Relaxed structures from a DFT study of Ta on Bi's site in BiSbTe3 (P2/m)

They can include metastable forms and reference structures, such as a clean host or a free molecule. Learned potentials proposed many of the starting structures, and made any amorphous part.

A periodic cell (Bi9Sb10TaTe30, charge +2), relaxed in r2SCAN+rVV10:
50
Lattice="-7.5259 8.6777 0.0044 5.0161 4.3389 10.3884 2.5098 8.6777 -10.3928" pbc="T T T"
Sb 1.273 10.823 -8.387
Bi -2.515 13.024 -8.376
Te -3.698 15.426 -6.867
Te 0.079 8.662 -6.691
Te 0.108 12.979 -6.716
Te -1.205 6.511 -3.755
Te -1.207 10.843 -3.76
Te 2.447 8.675 -3.706
Te -5.109 13.022 -3.676
Te 2.463 13.015 -3.698
Te -1.201 15.152 -3.738
Bi -2.475 8.671 -2.057
Sb 1.247 6.513 -1.967
Sb -6.275 10.829 -2.044
Sb 1.232 10.801 -1.996
Bi -2.488 13.027 -2.04
Bi 4.994 12.975 -2.048
Sb 1.245 15.175 -1.953
Bi -2.504 17.342 -2.008
Te -0.005 4.36 0.024
Te -0.003 8.685 0.003
Te 3.766 10.859 0.016
Te -0.007 12.985 0.032
Te -3.761 15.172 0.032
Te 3.773 15.19 0.044
Te 0.011 17.354 0.003
Te -3.876 6.665 0.119
Te -3.856 10.676 0.145
Te -7.331 8.672 0.161
Ta -5.024 8.676 1.842
Sb -1.246 6.448 1.948
Bi 2.54 4.344 2.029
Bi 2.472 8.68 2.043
Sb -1.236 10.902 1.992
Sb 6.247 10.862 1.984
Sb -1.228 15.216 2.014
Bi 2.482 13.039 2.06
Te -2.737 8.665 3.448
Te 1.363 1.938 3.55
Te 1.173 6.485 3.736
Te 5.111 8.704 3.69
Te -2.42 13.022 3.715
Te 1.154 10.836 3.766
Te 1.213 15.227 3.772
Te 3.808 6.532 6.634
Te -3.706 10.824 6.638
Te -0.116 8.671 6.707
Te -0.083 13.042 6.677
Bi 2.55 8.658 8.346
Sb -1.273 10.823 8.359

A periodic cell (Bi9Sb10TaTe30, atomic moments summing to 1.3 μB), relaxed in r2SCAN+rVV10:
50
Lattice="-7.5259 8.6777 0.0044 5.0161 4.3389 10.3884 2.5098 8.6777 -10.3928" pbc="T T T"
Sb 1.288 10.841 -8.384
Bi -2.498 13.039 -8.374
Te -3.689 15.405 -6.885
Te 0.084 8.667 -6.695
Te 0.103 12.997 -6.701
Te -1.211 6.513 -3.761
Te -1.217 10.844 -3.761
Te 2.434 8.688 -3.704
Te -5.106 13.044 -3.671
Te 2.478 12.987 -3.679
Te -1.21 15.152 -3.719
Bi -2.504 8.674 -2.054
Bi -2.494 13.012 -2.054
Sb 1.25 6.503 -1.988
Sb 1.268 10.811 -1.988
Sb -6.299 10.853 -1.958
Bi 5.032 12.98 -2.042
Bi -2.488 17.332 -2.019
Sb 1.27 15.164 -1.913
Te 0.003 4.322 -0.035
Te 3.758 6.504 0.004
Te -0.013 8.682 0.004
Te 3.745 10.851 0.002
Te -0.001 13.014 0.013
Te 3.757 15.19 0.003
Te 0.004 17.328 0
Te -3.862 6.659 0.117
Te -7.368 8.674 0.117
Te -3.845 10.684 0.124
Ta -5.02 8.685 1.877
Bi 2.522 4.329 2.017
Sb -1.242 6.487 1.982
Bi 2.469 8.682 2.032
Sb -1.245 10.872 2.039
Sb 6.269 10.873 2.019
Bi 2.479 13.034 2.037
Sb -1.229 15.214 2
Te -2.704 8.647 3.431
Te 1.355 1.946 3.533
Te 1.191 6.481 3.744
Te 5.104 8.688 3.689
Te -2.44 13.005 3.716
Te 1.181 10.835 3.773
Te 1.218 15.214 3.761
Te -3.705 10.834 6.632
Te 3.781 6.537 6.652
Te -0.11 8.678 6.712
Te -0.103 13.018 6.687
Bi 2.505 8.684 8.344
Sb -1.256 10.847 8.368

A periodic cell (Bi9Sb10TaTe30, charge +1, atomic moments summing to 0.6 μB), relaxed in r2SCAN+rVV10:
50
Lattice="-7.5259 8.6777 0.0044 5.0161 4.3389 10.3884 2.5098 8.6777 -10.3928" pbc="T T T"
Sb 1.295 10.825 -8.405
Bi -2.497 13.034 -8.379
Te -3.694 15.423 -6.885
Te 0.089 8.665 -6.699
Te 0.108 12.979 -6.715
Te -1.207 6.516 -3.759
Te -1.22 10.841 -3.756
Te 2.436 8.687 -3.7
Te -5.106 13.035 -3.677
Te 2.461 13.007 -3.68
Te -1.209 15.153 -3.723
Sb 1.25 6.512 -1.98
Bi -2.486 8.666 -2.047
Sb -6.29 10.836 -2.005
Sb 1.243 10.809 -1.985
Bi -2.503 13.019 -2.049
Bi 5.006 12.974 -2.049
Bi -2.5 17.342 -2.02
Sb 1.247 15.164 -1.927
Te -0.003 4.345 -0.003
Te 3.762 6.498 0.019
Te -0.007 8.685 0.003
Te 3.752 10.854 0.004
Te -0.002 13.003 0.019
Te 3.769 15.195 0.021
Te 0.005 17.341 0.002
Te -3.874 6.666 0.126
Te -7.344 8.667 0.122
Te -3.847 10.675 0.141
Ta -5.027 8.681 1.855
Bi 2.526 4.33 2.023
Sb -1.247 6.461 1.97
Bi 2.471 8.678 2.045
Sb -1.24 10.89 2.037
Sb 6.256 10.872 1.994
Sb -1.223 15.217 2.01
Bi 2.483 13.036 2.051
Te -2.722 8.662 3.415
Te 1.365 1.936 3.553
Te 1.188 6.483 3.749
Te 5.109 8.701 3.688
Te -2.427 13.017 3.718
Te 1.176 10.838 3.776
Te 1.22 15.219 3.764
Te 3.788 6.536 6.64
Te -3.707 10.832 6.634
Te -0.104 8.669 6.712
Te -0.088 13.031 6.694
Bi 2.526 8.671 8.336
Sb -1.263 10.821 8.366

A periodic cell (Bi19Sb20TaTe60, charge +2), relaxed in r2SCAN+rVV10:
100
Lattice="10.0357 4.3389 -10.3972 -2.5098 13.0166 10.3928 12.5419 4.3389 10.384" pbc="T T T"
Te 11.378 6.25 -6.895
Te 7.591 4.323 -6.701
Te 13.881 6.508 -3.752
Te 9.973 4.332 -3.696
Te 6.325 6.468 -3.738
Te 9.979 8.636 -3.693
Bi 5.051 4.349 -2.034
Sb 8.798 6.506 -2
Sb 16.273 6.474 -1.984
Bi 12.556 8.65 -2.015
Sb 8.752 10.829 -1.974
Te 7.509 4.318 0.038
Te 3.764 6.485 0.03
Te 11.286 6.503 0.005
Te 7.527 8.667 0.002
Te 15.057 8.683 0.011
Te 18.835 10.846 0.027
Te 11.287 10.859 0.001
Te 7.524 13.001 -0.027
Te 15.047 13.042 0.024
Te 3.658 1.989 0.147
Te 11.184 15.358 0.133
Te 7.732 17.346 0.14
Ta 10.023 17.347 1.818
Bi 2.525 4.349 2.022
Bi 10.028 4.336 2.048
Sb 6.295 6.523 2.018
Sb 13.814 6.502 2.002
Bi 10.025 8.67 2.038
Bi 17.532 8.667 2.046
Sb 6.289 10.848 1.987
Sb 13.812 10.821 2.015
Sb 21.323 10.828 1.976
Bi 10.042 12.991 2.007
Bi 17.549 13.012 2.048
Sb 13.798 15.145 1.978
Sb 6.257 15.194 1.976
Bi 2.504 8.675 2.051
Te 12.293 17.351 3.425
Te 8.868 15.426 3.488
Te 5.097 4.358 3.701
Te 5.093 8.701 3.704
Te 12.61 8.672 3.699
Te 8.723 10.873 3.745
Te 5.102 13.044 3.672
Te 12.608 13.008 3.687
Te 20.155 12.979 3.679
Te 16.195 15.19 3.742
Te 1.195 6.482 3.759
Te 8.727 6.52 3.77
Te 16.233 6.497 3.761
Te 16.232 10.841 3.77
Te 11.36 10.844 6.644
Te 3.833 10.854 6.637
Te 3.83 15.17 6.641
Te 11.359 15.183 6.628
Te 18.872 15.157 6.627
Te 7.488 4.349 6.727
Te 3.832 6.52 6.662
Te 11.373 6.501 6.653
Te -0.072 8.673 6.717
Te 7.463 8.68 6.718
Te 14.982 8.654 6.716
Te 7.474 13.03 6.7
Te 14.978 12.996 6.705
Te 14.957 17.35 6.692
Bi 2.539 13.014 8.325
Bi 10.03 4.335 8.361
Sb 6.276 6.516 8.418
Sb 13.787 6.514 8.356
Bi 2.54 8.66 8.35
Bi 10.052 8.697 8.376
Sb -1.27 10.83 8.363
Sb 6.28 10.869 8.405
Sb 13.768 10.853 8.419
Bi 10.054 13.023 8.362
Bi 17.562 13.023 8.366
Sb 6.277 15.17 8.406
Sb 13.775 15.177 8.385
Bi 10.043 17.338 8.354
Bi 17.557 17.333 8.358
Te 12.544 8.667 10.4
Te 8.778 10.845 10.398
Te 5.011 13.021 10.391
Te 12.545 13.005 10.403
Te 8.778 15.185 10.398
Te 16.299 15.172 10.388
Te 12.545 17.352 10.391
Te 16.329 19.519 10.407
Sb 11.309 10.844 12.378
Bi 7.502 13.013 12.415
Sb 3.771 15.222 12.364
Sb 11.293 15.173 12.408
Bi 15.026 17.345 12.427
Te 10.09 13.007 14.085
Te 6.164 15.182 14.134
Te 10.101 17.352 14.09
Te 13.728 15.181 14.155
Te 8.851 15.179 17.038
Te 12.477 17.346 17.065

A periodic cell (Bi19Sb20TaTe60, atomic moments summing to 1.2 μB), relaxed in r2SCAN+rVV10:
100
Lattice="10.0357 4.3389 -10.3972 -2.5098 13.0166 10.3928 12.5419 4.3389 10.384" pbc="T T T"
Te 11.356 6.261 -6.865
Te 7.596 4.332 -6.7
Te 13.868 6.518 -3.762
Te 9.972 4.335 -3.688
Te 6.32 6.468 -3.732
Te 9.97 8.653 -3.689
Bi 5.034 4.34 -2.03
Sb 8.773 6.48 -1.967
Sb 16.311 6.509 -1.983
Bi 12.552 8.663 -2.04
Sb 8.767 10.824 -1.995
Te 7.524 4.343 0.006
Te 3.761 6.484 0.022
Te 11.286 6.506 0.004
Te 7.527 8.675 0.003
Te 15.052 8.679 0.001
Te 11.288 10.865 0.005
Te 18.806 10.853 -0.004
Te 7.517 13.008 -0.013
Te 3.684 2.012 0.137
Te 11.21 15.344 0.124
Te 7.688 17.355 0.124
Ta 10.039 17.353 1.847
Bi 2.508 4.316 2.033
Bi 10.015 4.331 2.042
Sb 6.29 6.509 2.009
Sb 13.815 6.506 1.995
Bi 2.499 8.67 2.045
Bi 10.026 8.681 2.035
Bi 17.549 8.672 2.025
Sb 13.818 10.847 1.994
Sb 21.334 10.838 1.997
Sb 6.289 10.856 1.999
Bi 10.034 13.031 2.008
Bi 17.55 13.021 2.043
Sb 6.288 15.195 1.992
Sb 13.809 15.191 2.022
Te 8.849 15.426 3.522
Te 12.313 17.356 3.464
Te 5.089 4.346 3.707
Te 5.088 8.688 3.701
Te 12.615 8.683 3.69
Te 8.724 10.879 3.748
Te 5.106 13.034 3.695
Te 12.612 13.024 3.687
Te 20.151 13.003 3.7
Te 1.194 6.484 3.763
Te 8.721 6.519 3.766
Te 16.241 6.506 3.752
Te 16.24 10.844 3.756
Te 16.219 15.203 3.772
Te 11.36 10.844 6.639
Te 3.832 10.86 6.643
Te 3.828 15.17 6.646
Te 11.357 15.187 6.625
Te 18.876 15.157 6.628
Te 7.494 4.341 6.734
Te 3.821 6.535 6.662
Te 11.363 6.499 6.652
Te -0.067 8.68 6.721
Te 7.458 8.683 6.715
Te 14.985 8.659 6.715
Te 7.474 13.034 6.701
Te 14.981 12.999 6.702
Te 14.957 17.346 6.684
Bi 2.528 8.666 8.35
Bi 2.529 13.015 8.346
Bi 17.558 17.345 8.341
Bi 10.056 17.36 8.347
Bi 10.045 4.338 8.367
Sb 13.781 6.498 8.404
Bi 10.045 8.686 8.366
Sb -1.271 10.841 8.411
Sb 13.776 10.84 8.408
Sb 6.274 10.869 8.41
Bi 10.053 13.025 8.36
Bi 17.564 13.018 8.368
Sb 6.274 15.182 8.41
Sb 13.779 15.185 8.379
Sb 6.276 6.545 8.464
Te 5.027 8.687 10.394
Te 12.539 8.671 10.397
Te 8.779 10.851 10.396
Te 5.018 13.024 10.395
Te 12.544 13.008 10.399
Te 8.781 15.189 10.396
Te 16.302 15.177 10.388
Te 12.546 17.353 10.394
Te 16.298 19.517 10.374
Sb 11.306 10.842 12.399
Bi 7.505 13.018 12.43
Sb 3.77 15.182 12.421
Sb 11.302 15.182 12.394
Bi 15.046 17.355 12.422
Te 10.099 13.017 14.091
Te 13.734 15.187 14.149
Te 10.1 17.355 14.084
Te 6.185 15.177 14.169
Te 8.85 15.183 17.041
Te 12.471 17.349 17.089

A periodic cell (Bi19Sb20TaTe60, charge +1, atomic moments summing to 0.6 μB), relaxed in r2SCAN+rVV10:
100
Lattice="10.0357 4.3389 -10.3972 -2.5098 13.0166 10.3928 12.5419 4.3389 10.384" pbc="T T T"
Te 11.376 6.251 -6.891
Te 7.594 4.323 -6.709
Te 13.869 6.515 -3.753
Te 9.97 4.335 -3.691
Te 6.323 6.469 -3.734
Te 9.972 8.647 -3.688
Bi 5.043 4.345 -2.029
Sb 8.778 6.482 -1.972
Sb 16.297 6.487 -1.971
Bi 12.546 8.648 -2.025
Sb 8.764 10.82 -1.984
Te 7.524 4.338 0.013
Te 3.765 6.486 0.026
Te 11.285 6.505 0.006
Te 7.528 8.674 0.002
Te 15.048 8.684 0.007
Te 18.834 10.847 0.019
Te 11.288 10.864 0.004
Te 7.521 13.003 -0.021
Te 15.049 13.042 0.02
Te 3.679 2.004 0.141
Te 11.196 15.349 0.127
Te 7.705 17.338 0.13
Ta 10.03 17.339 1.809
Bi 2.524 4.335 2.021
Bi 10.017 4.329 2.047
Sb 6.296 6.512 2.013
Sb 13.812 6.501 2
Bi 10.027 8.676 2.036
Bi 17.538 8.663 2.034
Sb 13.814 10.83 2.007
Sb 21.336 10.819 1.97
Sb 6.288 10.851 1.993
Bi 10.03 13.004 2.013
Bi 17.553 13.013 2.047
Sb 6.277 15.178 1.993
Sb 13.799 15.169 1.991
Bi 2.501 8.671 2.051
Te 8.853 15.426 3.5
Te 12.304 17.362 3.454
Te 5.096 4.346 3.701
Te 5.093 8.692 3.701
Te 12.612 8.677 3.698
Te 8.72 10.873 3.75
Te 5.106 13.028 3.695
Te 12.606 13.017 3.685
Te 20.158 12.98 3.679
Te 16.203 15.193 3.747
Te 1.195 6.479 3.76
Te 8.725 6.52 3.768
Te 16.237 6.5 3.759
Te 16.236 10.839 3.764
Te 11.361 10.846 6.641
Te 3.834 10.858 6.642
Te 3.831 15.173 6.643
Te 11.357 15.184 6.628
Te 18.876 15.157 6.627
Te 7.486 4.347 6.729
Te 3.832 6.522 6.661
Te 11.368 6.498 6.653
Te -0.067 8.681 6.718
Te 7.462 8.68 6.72
Te 14.986 8.656 6.717
Te 7.476 13.034 6.702
Te 14.98 13.002 6.703
Te 14.957 17.351 6.692
Bi 2.537 13.022 8.332
Bi 10.051 17.352 8.35
Bi 10.04 4.338 8.363
Sb 6.272 6.521 8.427
Sb 13.787 6.503 8.392
Bi 2.54 8.66 8.35
Bi 10.053 8.691 8.368
Sb -1.273 10.835 8.373
Sb 13.778 10.845 8.408
Sb 6.278 10.873 8.41
Bi 10.055 13.025 8.363
Bi 17.566 13.021 8.364
Sb 6.279 15.182 8.409
Sb 13.775 15.18 8.385
Bi 17.557 17.336 8.356
Te 12.547 8.668 10.396
Te 8.78 10.845 10.398
Te 5.017 13.023 10.395
Te 12.546 13.007 10.402
Te 8.781 15.188 10.399
Te 16.301 15.174 10.388
Te 12.545 17.354 10.394
Te 16.3 19.519 10.38
Sb 11.31 10.841 12.386
Bi 7.509 13.016 12.421
Sb 3.773 15.188 12.399
Sb 11.302 15.176 12.402
Bi 15.043 17.351 12.425
Te 10.101 13.01 14.087
Te 10.1 17.352 14.087
Te 6.183 15.171 14.157
Te 13.735 15.185 14.153
Te 8.858 15.179 17.037
Te 12.474 17.351 17.076

A periodic cell (Bi9Sb10TaTe30, charge +2), relaxed in HSE06:
50
Lattice="-7.5259 8.6777 0.0044 5.0161 4.3389 10.3884 2.5098 8.6777 -10.3928" pbc="T T T"
Sb 1.282 10.824 -8.39
Bi -2.512 13.034 -8.386
Te -3.685 15.451 -6.92
Te 0.088 8.658 -6.728
Te 0.109 12.974 -6.746
Te -1.2 6.515 -3.717
Te 2.437 8.672 -3.665
Te -1.197 10.836 -3.721
Te 2.46 13.027 -3.652
Te -1.195 15.14 -3.682
Te -5.12 13.007 -3.635
Sb 1.25 6.509 -1.958
Bi -2.475 8.665 -2.047
Sb -6.267 10.824 -2.037
Sb 1.237 10.793 -1.989
Bi -2.486 13.024 -2.032
Bi 4.979 12.973 -2.036
Bi -2.51 17.338 -1.992
Sb 1.247 15.178 -1.937
Te -0.019 4.37 0.029
Te 3.758 6.488 0.025
Te -0.003 8.686 -0.004
Te 3.778 10.856 0.013
Te -0.01 12.979 0.033
Te 3.771 15.194 0.048
Te 0.015 17.348 0
Te -3.883 6.676 0.13
Te -7.318 8.673 0.164
Te -3.862 10.666 0.15
Ta -5.026 8.679 1.79
Sb -1.26 6.448 1.948
Bi 2.535 4.333 2.017
Bi 2.471 8.686 2.03
Sb -1.246 10.908 1.994
Sb 6.256 10.872 1.984
Bi 2.483 13.045 2.043
Sb -1.229 15.223 2.008
Te -2.765 8.674 3.392
Te 1.367 1.913 3.499
Te 1.171 6.486 3.687
Te 5.115 8.709 3.656
Te 1.149 10.844 3.725
Te -2.42 13.024 3.676
Te 1.209 15.224 3.731
Te 3.819 6.535 6.68
Te -3.698 10.827 6.687
Te -0.088 13.048 6.701
Te -0.113 8.669 6.759
Bi 2.56 8.655 8.358
Sb -1.268 10.82 8.362

A periodic cell (Bi9Sb10TaTe30, charge +1, net moment 1 μB), relaxed in HSE06:
50
Lattice="-7.5259 8.6777 0.0044 5.0161 4.3389 10.3884 2.5098 8.6777 -10.3928" pbc="T T T"
Sb 1.3 10.831 -8.412
Bi -2.493 13.04 -8.39
Te -3.686 15.437 -6.919
Te 0.095 8.664 -6.736
Te 0.112 12.982 -6.745
Te -1.203 6.514 -3.721
Te 2.427 8.682 -3.661
Te -1.213 10.835 -3.717
Te -1.204 15.139 -3.672
Te -5.114 13.021 -3.635
Te 2.458 13.017 -3.637
Sb 1.249 6.507 -1.974
Bi -2.482 8.662 -2.038
Sb -6.289 10.832 -1.994
Sb 1.24 10.802 -1.98
Bi -2.5 13.019 -2.04
Bi 4.996 12.97 -2.039
Bi -2.501 17.335 -2.006
Sb 1.251 15.167 -1.916
Te -0.007 4.346 -0.003
Te 3.76 6.498 0.016
Te -0.005 8.685 0.001
Te 3.755 10.849 0.001
Te 0 13.005 0.016
Te 3.764 15.196 0.021
Te 0.008 17.338 0.001
Te -3.873 6.667 0.123
Te -7.343 8.675 0.118
Te -3.856 10.677 0.133
Ta -5.026 8.683 1.808
Bi 2.52 4.327 2.009
Sb -1.258 6.469 1.969
Bi 2.471 8.682 2.031
Sb -1.252 10.893 2.03
Sb 6.264 10.884 1.987
Bi 2.48 13.04 2.034
Sb -1.224 15.221 2.003
Te -2.73 8.664 3.389
Te 1.359 1.924 3.513
Te 1.182 6.487 3.706
Te 5.118 8.707 3.654
Te 1.169 10.843 3.738
Te -2.428 13.015 3.681
Te 1.21 15.218 3.727
Te 3.798 6.537 6.687
Te -3.696 10.831 6.683
Te -0.09 13.031 6.728
Te -0.098 8.672 6.755
Bi 2.536 8.661 8.343
Sb -1.259 10.82 8.374

A periodic cell (Bi9Sb10TaTe30, net moment 2 μB), relaxed in HSE06:
50
Lattice="-7.5259 8.6777 0.0044 5.0161 4.3389 10.3884 2.5098 8.6777 -10.3928" pbc="T T T"
Sb 1.297 10.844 -8.392
Bi -2.491 13.045 -8.386
Te -3.69 15.407 -6.918
Te 0.092 8.665 -6.732
Te 0.106 13.002 -6.73
Te -1.207 6.507 -3.723
Te 2.428 8.684 -3.664
Te -1.213 10.838 -3.721
Te -1.208 15.138 -3.669
Te -5.114 13.03 -3.627
Te 2.476 12.996 -3.638
Sb 1.247 6.498 -1.984
Bi -2.5 8.666 -2.04
Sb 1.265 10.806 -1.985
Bi -2.492 13.01 -2.043
Bi 5.025 12.976 -2.032
Bi -2.488 17.326 -2.005
Sb -6.304 10.846 -1.948
Sb 1.272 15.164 -1.905
Te 0.008 4.319 -0.036
Te 3.76 6.506 0.003
Te -0.009 8.682 0.005
Te 3.742 10.847 -0.007
Te 0.003 13.016 0.006
Te 3.75 15.189 -0.004
Te 0.006 17.321 0
Te -3.86 6.658 0.108
Te -7.371 8.683 0.107
Te -3.852 10.688 0.112
Ta -5.024 8.684 1.828
Bi 2.519 4.329 2.008
Sb -1.258 6.504 1.982
Bi 2.473 8.685 2.019
Sb -1.255 10.87 2.028
Sb 6.279 10.887 2.007
Bi 2.475 13.039 2.017
Sb -1.227 15.216 1.993
Te -2.706 8.656 3.414
Te 1.343 1.948 3.494
Te 1.179 6.49 3.709
Te 5.118 8.693 3.655
Te 1.175 10.839 3.736
Te -2.438 12.998 3.68
Te 1.207 15.214 3.724
Te 3.782 6.538 6.701
Te -3.694 10.833 6.68
Te -0.1 13.014 6.725
Te -0.099 8.683 6.757
Bi 2.516 8.675 8.354
Sb -1.253 10.847 8.379

A periodic cell (Bi9Sb10TaTe30, charge +2), relaxed in DD-RSH-CAM:
50
Lattice="-7.5259 8.6777 0.0044 5.0161 4.3389 10.3884 2.5098 8.6777 -10.3928" pbc="T T T"
Sb 1.281 10.823 -8.386
Bi -2.51 13.033 -8.373
Te -3.688 15.453 -6.899
Te 0.089 8.657 -6.703
Te 0.109 12.973 -6.72
Te -1.205 10.839 -3.75
Te -1.203 6.517 -3.746
Te 2.437 8.675 -3.692
Te -5.124 13.01 -3.657
Te 2.456 13.028 -3.679
Te -1.199 15.144 -3.713
Bi -2.479 8.666 -2.057
Bi 4.985 12.976 -2.05
Sb 1.249 6.51 -1.965
Sb -6.273 10.825 -2.041
Sb 1.237 10.8 -1.997
Bi -2.491 13.022 -2.045
Bi -2.508 17.339 -2.006
Sb 1.245 15.177 -1.946
Te -0.015 4.367 0.026
Te -0.003 8.686 -0.002
Te 3.773 10.858 0.012
Te -0.008 12.981 0.031
Te -3.765 15.165 0.032
Te 3.77 15.193 0.047
Te 0.014 17.349 0
Te -3.884 6.674 0.132
Te -7.323 8.67 0.169
Te -3.857 10.667 0.154
Ta -5.024 8.678 1.809
Bi 2.536 4.334 2.029
Sb -1.257 6.449 1.955
Bi 2.474 8.685 2.044
Sb -1.242 10.906 1.999
Sb 6.254 10.866 1.988
Sb -1.229 15.219 2.015
Bi 2.486 13.042 2.056
Te -2.757 8.672 3.408
Te 1.372 1.912 3.524
Te 1.175 6.486 3.72
Te 5.115 8.705 3.684
Te -2.417 13.02 3.702
Te 1.154 10.84 3.757
Te 1.213 15.223 3.761
Te 3.813 6.536 6.649
Te -0.11 8.67 6.735
Te -3.699 10.826 6.656
Te -0.087 13.049 6.677
Bi 2.553 8.66 8.347
Sb -1.267 10.823 8.357

A periodic cell (Bi9Sb10TaTe30, charge +1, net moment 1 μB), relaxed in DD-RSH-CAM:
50
Lattice="-7.5259 8.6777 0.0044 5.0161 4.3389 10.3884 2.5098 8.6777 -10.3928" pbc="T T T"
Sb 1.3 10.83 -8.407
Bi -2.493 13.039 -8.379
Te -3.684 15.442 -6.903
Te 0.096 8.662 -6.71
Te 0.111 12.98 -6.718
Te -1.206 6.515 -3.754
Te 2.427 8.686 -3.691
Te -1.219 10.836 -3.75
Te -5.118 13.023 -3.662
Te 2.454 13.019 -3.667
Te -1.205 15.142 -3.705
Sb 1.249 6.509 -1.979
Bi -2.487 8.662 -2.047
Sb -6.293 10.833 -1.997
Sb 1.24 10.808 -1.985
Bi -2.504 13.017 -2.049
Bi 5.001 12.973 -2.048
Bi -2.5 17.335 -2.017
Sb 1.249 15.167 -1.922
Te -0.006 4.346 -0.004
Te 3.761 6.497 0.018
Te -0.006 8.685 0.003
Te 3.754 10.851 0.002
Te -0.001 13.003 0.016
Te 3.765 15.198 0.023
Te 0.009 17.339 0.001
Te -3.877 6.667 0.129
Te -7.342 8.669 0.127
Te -3.852 10.676 0.142
Ta -5.025 8.683 1.824
Bi 2.521 4.328 2.02
Sb -1.255 6.467 1.974
Bi 2.474 8.681 2.042
Sb -1.246 10.892 2.035
Sb 6.262 10.878 1.99
Bi 2.483 13.038 2.044
Sb -1.224 15.217 2.008
Te -2.732 8.663 3.402
Te 1.369 1.918 3.536
Te 1.186 6.486 3.741
Te 5.117 8.705 3.684
Te -2.425 13.013 3.71
Te 1.173 10.84 3.771
Te 1.215 15.219 3.759
Te -3.698 10.83 6.648
Te 3.793 6.538 6.653
Te -0.098 8.67 6.728
Te -0.091 13.035 6.7
Bi 2.531 8.666 8.336
Sb -1.26 10.822 8.37

A periodic cell (Bi9Sb10TaTe30, net moment 2 μB), relaxed in DD-RSH-CAM:
50
Lattice="-7.5259 8.6777 0.0044 5.0161 4.3389 10.3884 2.5098 8.6777 -10.3928" pbc="T T T"
Sb 1.296 10.843 -8.387
Bi -2.492 13.043 -8.375
Te -3.685 15.412 -6.901
Te 0.092 8.663 -6.704
Te 0.104 12.998 -6.702
Te -1.209 6.507 -3.756
Te -1.217 10.84 -3.755
Te 2.429 8.687 -3.693
Te -5.118 13.031 -3.654
Te 2.473 12.998 -3.669
Te -1.207 15.14 -3.701
Bi -2.497 13.008 -2.052
Sb 1.247 6.501 -1.988
Bi -2.504 8.667 -2.049
Sb -6.305 10.848 -1.953
Sb 1.263 10.812 -1.991
Bi 5.028 12.98 -2.041
Bi -2.488 17.326 -2.016
Sb 1.271 15.165 -1.912
Te 0.007 4.322 -0.036
Te 3.76 6.506 0.003
Te -0.01 8.683 0.006
Te 3.745 10.848 -0.004
Te 0.002 13.011 0.007
Te 3.754 15.192 -0.001
Te 0.007 17.324 0
Te -3.864 6.659 0.114
Te -7.368 8.678 0.115
Te -3.85 10.687 0.121
Ta -5.023 8.683 1.844
Bi 2.521 4.331 2.019
Sb -1.255 6.498 1.986
Bi 2.475 8.684 2.031
Sb -1.251 10.871 2.033
Sb 6.278 10.88 2.011
Bi 2.478 13.038 2.029
Sb -1.227 15.213 1.997
Te -2.711 8.654 3.426
Te 1.354 1.941 3.516
Te 1.183 6.487 3.743
Te 5.117 8.692 3.684
Te -2.435 12.998 3.709
Te 1.179 10.837 3.768
Te 1.211 15.215 3.757
Te -3.696 10.833 6.646
Te 3.78 6.541 6.668
Te -0.102 8.682 6.731
Te -0.103 13.017 6.695
Bi 2.511 8.681 8.348
Sb -1.255 10.848 8.376
